Relaxed surfaces of VTi4Ge5Al10 (I4/m)

Miller indices refer to the conventional cell with roughly a = 8.4 Å, c = 8.7 Å. A slab's termination, or an adsorbate's site, needn't be the most stable one. Unless it was free, the lattice is the bulk crystal's, which may come from another functional.

A (312) slab (40 Al, 20 Ge, 16 Ti and 4 V atoms), relaxed in RPBE:
80
Lattice="7.4649 0 0 2.8804 18.6429 0 0 0 21.6303" pbc="T T F"
Ge 1.121 1.211 7
Ge 4.608 4.926 7.028
Ge 8.287 8.539 7.036
Ge 4.374 12.369 7.043
Ge 7.898 16.082 7.014
Al 5.706 0.162 7.313
Al 3.78 2.007 7.31
Al 1.807 3.929 7.283
Al 7.369 5.742 7.283
Al 5.355 7.584 7.288
Al 3.456 9.387 7.302
Al 8.966 11.33 7.313
Al 6.999 13.148 7.308
Al 5.034 15.028 7.323
Al 3.126 16.901 7.317
Ti 6.561 3.002 7.458
Ti 6.252 10.396 7.455
Ti 2.33 14.161 7.468
Ti 5.89 17.898 7.477
V 2.696 6.712 7.626
Al 6.694 1.138 9.63
Ge 7.525 3.98 9.645
Al 2.802 4.868 9.629
Al 8.31 6.751 9.621
Al 6.367 8.594 9.624
Al 4.409 10.512 9.602
Ge 7.18 11.448 9.632
Al 2.487 12.345 9.632
Al 7.94 14.195 9.619
Ge 3.317 15.145 9.646
Al 6.022 16.036 9.634
Al 4.054 17.941 9.643
Ge 3.976 0.264 9.654
Ti 1.966 2.081 9.664
Al 4.726 3.012 9.655
Ti 5.544 5.795 9.669
Ge 3.636 7.711 9.665
Ti 1.647 9.546 9.66
V 5.213 13.255 9.715
Ti 8.764 16.977 9.659
V 4.838 1.173 11.916
Al 2.112 0.233 12.011
Al 7.565 2.083 11.999
Ge 2.871 2.98 11.998
Al 5.643 3.917 12.028
Ti 0.939 4.883 11.97
Al 3.684 5.834 12.007
Ge 6.416 6.717 11.966
Al 1.741 7.677 12.009
Ti 4.507 8.633 11.961
Al 7.25 9.56 12.001
Ge 2.526 10.448 11.986
Al 5.325 11.416 11.976
Ti 8.085 12.347 11.966
Al 3.357 13.291 12.001
Ge 6.075 14.164 11.976
Al 8.878 15.13 11.987
Ti 4.167 16.094 11.971
Al 6.91 17.035 11.997
Ge 9.614 17.926 11.985
V 7.355 7.716 14.005
Ti 0.257 0.267 14.162
Ti 3.799 4.032 14.175
Ti 3.49 11.426 14.172
Ti 7.042 15.173 14.153
Al 3.052 1.28 14.323
Al 1.085 3.098 14.317
Al 6.595 5.041 14.328
Al 4.696 6.844 14.343
Al 2.682 8.686 14.348
Al 8.244 10.499 14.347
Al 6.271 12.421 14.32
Al 4.346 14.267 14.317
Al 9.806 16.17 14.314
Al 7.898 18.043 14.308
Ge 5.677 2.059 14.588
Ge 1.764 5.889 14.594
Ge 5.444 9.502 14.602
Ge 8.93 13.217 14.63
Ge 5.034 16.989 14.616

A (312) slab with Cl added as an adsorbate (40 Al, 1 Cl, 20 Ge, 16 Ti and 4 V atoms), relaxed in RPBE with the first 40 atoms held:
81
Lattice="7.4649 0 0 2.8804 18.6429 0 0 0 21.6303" pbc="T T F"
Ge 1.121 1.211 5.75
Ge 4.608 4.926 5.778
Ge 8.287 8.539 5.786
Ge 4.374 12.369 5.793
Ge 7.898 16.082 5.764
Al 1.807 3.929 6.033
Al 7.369 5.742 6.033
Al 5.355 7.584 6.038
Al 5.706 0.162 6.063
Al 3.78 2.007 6.06
Al 3.456 9.387 6.052
Al 8.966 11.33 6.063
Al 6.999 13.148 6.058
Al 5.034 15.028 6.072
Al 3.126 16.901 6.066
Ti 6.561 3.002 6.208
Ti 6.252 10.396 6.205
Ti 2.33 14.161 6.218
Ti 5.89 17.898 6.227
V 2.696 6.712 6.376
Ge 3.976 0.264 8.404
Al 6.694 1.138 8.38
Ti 1.966 2.081 8.414
Al 4.726 3.012 8.404
Ge 7.525 3.98 8.395
Al 2.802 4.868 8.379
Ti 5.544 5.795 8.419
Al 8.31 6.751 8.371
Ge 3.636 7.711 8.415
Al 6.367 8.594 8.374
Ti 1.647 9.546 8.41
Al 4.409 10.512 8.352
Ge 7.18 11.448 8.382
Al 2.487 12.345 8.382
Al 7.94 14.195 8.369
Ge 3.317 15.145 8.396
Al 6.022 16.036 8.384
Ti 8.765 16.977 8.409
Al 4.054 17.941 8.393
V 5.213 13.255 8.465
V 4.846 1.164 10.639
Al 7.576 2.076 10.739
Ti 0.932 4.879 10.714
Ge 6.405 6.728 10.702
Ti 4.501 8.643 10.703
Al 7.246 9.567 10.744
Ge 2.524 10.451 10.733
Al 5.323 11.421 10.724
Ti 8.088 12.35 10.715
Ge 6.078 14.162 10.725
Al 8.883 15.132 10.734
Ti 4.178 16.092 10.718
Al 6.913 17.033 10.739
Ge 9.625 17.914 10.731
Al 2.129 0.245 10.751
Ge 2.9 3.009 10.825
Al 5.641 3.893 10.808
Al 3.674 5.821 10.782
Al 1.734 7.672 10.765
Al 3.36 13.294 10.75
V 7.322 7.742 12.748
Ti 0.279 0.259 12.904
Ti 3.484 11.437 12.917
Ti 7.049 15.179 12.899
Al 6.623 5.088 13.049
Al 7.913 18.024 13.044
Al 3.057 1.268 13.073
Al 1.073 3.089 13.055
Al 4.712 6.904 13.073
Al 2.687 8.719 13.1
Al 8.232 10.509 13.095
Al 6.273 12.429 13.073
Al 4.35 14.266 13.069
Al 9.821 16.162 13.063
Ti 3.827 4.058 13.25
Ge 5.684 1.991 13.303
Ge 1.747 5.999 13.292
Ge 5.444 9.55 13.358
Ge 8.929 13.225 13.379
Ge 5.044 16.975 13.366
Cl 3.997 4.318 15.524

A (312) slab with Cl added as an adsorbate (40 Al, 1 Cl, 20 Ge, 16 Ti and 4 V atoms), relaxed in RPBE with the first 40 atoms held:
81
Lattice="7.4649 0 0 2.8804 18.6429 0 0 0 21.6303" pbc="T T F"
Ge 1.121 1.211 5.75
Ge 4.608 4.926 5.778
Ge 8.287 8.539 5.786
Ge 4.374 12.369 5.793
Ge 7.898 16.082 5.764
Al 1.807 3.929 6.033
Al 7.369 5.742 6.033
Al 5.355 7.584 6.038
Al 5.706 0.162 6.063
Al 3.78 2.007 6.06
Al 3.456 9.387 6.052
Al 8.966 11.33 6.063
Al 6.999 13.148 6.058
Al 5.034 15.028 6.072
Al 3.126 16.901 6.066
Ti 6.561 3.002 6.208
Ti 6.252 10.396 6.205
Ti 2.33 14.161 6.218
Ti 5.89 17.898 6.227
V 2.696 6.712 6.376
Ge 3.976 0.264 8.404
Al 6.694 1.138 8.38
Ti 1.966 2.081 8.414
Al 4.726 3.012 8.404
Ge 7.525 3.98 8.395
Al 2.802 4.868 8.379
Ti 5.544 5.795 8.419
Al 8.31 6.751 8.371
Ge 3.636 7.711 8.415
Al 6.367 8.594 8.374
Ti 1.647 9.546 8.41
Al 4.409 10.512 8.352
Ge 7.18 11.448 8.382
Al 2.487 12.345 8.382
Al 7.94 14.195 8.369
Ge 3.317 15.145 8.396
Al 6.022 16.036 8.384
Ti 8.765 16.977 8.409
Al 4.054 17.941 8.393
V 5.213 13.255 8.465
Al 2.108 0.226 10.715
V 4.849 1.161 10.652
Al 7.581 2.063 10.734
Al 3.712 5.824 10.738
Ge 6.429 6.724 10.704
Al 1.735 7.701 10.735
Ti 4.516 8.647 10.711
Al 7.249 9.583 10.738
Ge 2.535 10.466 10.723
Al 5.323 11.431 10.722
Ti 8.088 12.355 10.714
Al 3.359 13.302 10.749
Ge 6.079 14.168 10.721
Al 8.881 15.139 10.732
Ti 4.171 16.091 10.713
Ge 9.616 17.913 10.733
Ge 2.895 2.977 10.79
Al 5.666 3.895 10.796
Ti 0.953 4.864 10.803
Al 6.91 17.036 10.753
V 7.314 7.794 12.734
Ti 0.286 0.269 12.891
Ti 3.487 11.45 12.913
Ti 7.049 15.176 12.899
Al 3.046 1.192 13.011
Ti 3.789 4.036 13.021
Al 6.603 5.06 13.075
Ge 1.87 6.2 13.138
Al 4.722 6.885 13.073
Al 2.711 8.79 13.088
Al 8.225 10.532 13.085
Al 6.269 12.439 13.075
Al 4.348 14.269 13.074
Al 9.822 16.154 13.064
Al 7.932 18.02 13.066
Al 1.01 3.008 13.162
Ge 5.644 2.019 13.358
Ge 5.445 9.561 13.36
Ge 8.93 13.233 13.385
Ge 5.045 16.962 13.36
Cl 2.346 3.756 15.105

A (312) slab with OH added as an adsorbate (40 Al, 20 Ge, 1 H, 1 O, 16 Ti and 4 V atoms), relaxed in RPBE with the first 40 atoms held:
82
Lattice="7.4649 0 0 2.8804 18.6429 0 0 0 21.6303" pbc="T T F"
Ge 1.121 1.211 5.75
Ge 4.608 4.926 5.778
Ge 8.287 8.539 5.786
Ge 4.374 12.369 5.793
Ge 7.898 16.082 5.764
Al 1.807 3.929 6.033
Al 7.369 5.742 6.033
Al 5.355 7.584 6.038
Al 5.706 0.162 6.063
Al 3.78 2.007 6.06
Al 3.456 9.387 6.052
Al 8.966 11.33 6.063
Al 6.999 13.148 6.058
Al 5.034 15.028 6.072
Al 3.126 16.901 6.066
Ti 6.561 3.002 6.208
Ti 6.252 10.396 6.205
Ti 2.33 14.161 6.218
Ti 5.89 17.898 6.227
V 2.696 6.712 6.376
Ge 3.976 0.264 8.404
Al 6.694 1.138 8.38
Ti 1.966 2.081 8.414
Al 4.726 3.012 8.404
Ge 7.525 3.98 8.395
Al 2.802 4.868 8.379
Ti 5.544 5.795 8.419
Al 8.31 6.751 8.371
Ge 3.636 7.711 8.415
Al 6.367 8.594 8.374
Ti 1.647 9.546 8.41
Al 4.409 10.512 8.352
Ge 7.18 11.448 8.382
Al 2.487 12.345 8.382
Al 7.94 14.195 8.369
Ge 3.317 15.145 8.396
Al 6.022 16.036 8.384
Ti 8.765 16.977 8.409
Al 4.054 17.941 8.393
V 5.213 13.255 8.465
V 4.833 1.159 10.64
Ge 2.866 2.964 10.728
Al 3.702 5.833 10.738
Ge 6.435 6.743 10.692
Al 1.759 7.69 10.74
Ti 4.521 8.639 10.713
Al 7.264 9.569 10.746
Ge 2.54 10.46 10.724
Al 5.329 11.421 10.723
Ti 8.087 12.348 10.712
Al 3.359 13.295 10.749
Ge 6.072 14.161 10.723
Al 8.874 15.127 10.732
Ti 4.164 16.086 10.719
Al 6.9 17.032 10.734
Ge 9.609 17.908 10.727
Al 2.101 0.227 10.766
Al 7.552 2.081 10.801
Ti 0.935 4.879 10.752
Al 5.654 3.915 10.868
V 7.367 7.754 12.736
Ti 0.237 0.233 12.9
Ti 3.766 4.025 12.887
Ti 3.493 11.442 12.919
Ti 7.035 15.171 12.896
Al 7.86 17.995 13.048
Al 2.979 1.262 13.099
Al 4.719 6.855 13.083
Al 2.711 8.74 13.072
Al 8.246 10.516 13.092
Al 6.269 12.424 13.069
Al 4.344 14.263 13.07
Al 9.796 16.146 13.063
Al 1.073 3.094 13.173
Al 6.646 5.131 13.181
Ge 1.898 6.048 13.19
Ge 5.554 1.935 13.253
Ge 5.455 9.528 13.348
Ge 8.929 13.224 13.38
Ge 5.022 16.979 13.365
O 7.508 4.045 14.51
H 6.887 3.468 14.995

A (312) slab with OH added as an adsorbate (40 Al, 20 Ge, 1 H, 1 O, 16 Ti and 4 V atoms), relaxed in RPBE with the first 40 atoms held:
82
Lattice="7.4649 0 0 2.8804 18.6429 0 0 0 21.6303" pbc="T T F"
Ge 1.121 1.211 5.75
Ge 4.608 4.926 5.778
Ge 8.287 8.539 5.786
Ge 4.374 12.369 5.793
Ge 7.898 16.082 5.764
Al 1.807 3.929 6.033
Al 7.369 5.742 6.033
Al 5.355 7.584 6.038
Al 5.706 0.162 6.063
Al 3.78 2.007 6.06
Al 3.456 9.387 6.052
Al 8.966 11.33 6.063
Al 6.999 13.148 6.058
Al 5.034 15.028 6.072
Al 3.126 16.901 6.066
Ti 6.561 3.002 6.208
Ti 6.252 10.396 6.205
Ti 2.33 14.161 6.218
Ti 5.89 17.898 6.227
V 2.696 6.712 6.376
Ge 3.976 0.264 8.404
Al 6.694 1.138 8.38
Ti 1.966 2.081 8.414
Al 4.726 3.012 8.404
Ge 7.525 3.98 8.395
Al 2.802 4.868 8.379
Ti 5.544 5.795 8.419
Al 8.31 6.751 8.371
Ge 3.636 7.711 8.415
Al 6.367 8.594 8.374
Ti 1.647 9.546 8.41
Al 4.409 10.512 8.352
Ge 7.18 11.448 8.382
Al 2.487 12.345 8.382
Al 7.94 14.195 8.369
Ge 3.317 15.145 8.396
Al 6.022 16.036 8.384
Ti 8.765 16.977 8.409
Al 4.054 17.941 8.393
V 5.213 13.255 8.465
V 4.835 1.195 10.648
Al 7.579 2.098 10.731
Ge 2.869 2.991 10.742
Ti 0.94 4.891 10.713
Ge 6.417 6.713 10.713
Al 1.745 7.674 10.75
Ti 4.518 8.622 10.703
Al 7.251 9.554 10.734
Ge 2.531 10.422 10.728
Al 5.336 11.41 10.717
Ti 8.089 12.331 10.702
Al 3.362 13.279 10.748
Ti 4.158 16.094 10.745
Al 6.913 17.017 10.75
Ge 9.626 17.96 10.698
Al 2.123 0.234 10.764
Al 5.647 3.926 10.775
Al 3.689 5.837 10.752
Ge 6.08 14.172 10.765
Al 8.893 15.137 10.832
V 7.357 7.721 12.746
Ti 0.23 0.309 12.884
Ti 3.788 4.057 12.918
Ti 3.498 11.387 12.907
Ti 7.078 15.188 13.016
Al 7.896 18.195 12.957
Al 3.023 1.335 13.074
Al 1.067 3.132 13.068
Al 6.597 5.053 13.081
Al 4.695 6.836 13.096
Al 2.696 8.652 13.093
Al 8.215 10.398 13.096
Al 6.222 12.4 13.083
Al 4.324 14.282 13.068
Al 9.816 16.327 13.245
Ge 5.688 2.151 13.326
Ge 8.824 12.93 13.347
Ge 1.753 5.891 13.354
Ge 5.424 9.472 13.358
Ge 5.062 17.056 13.362
O 8.531 15.739 14.513
H 8.782 14.968 15.056
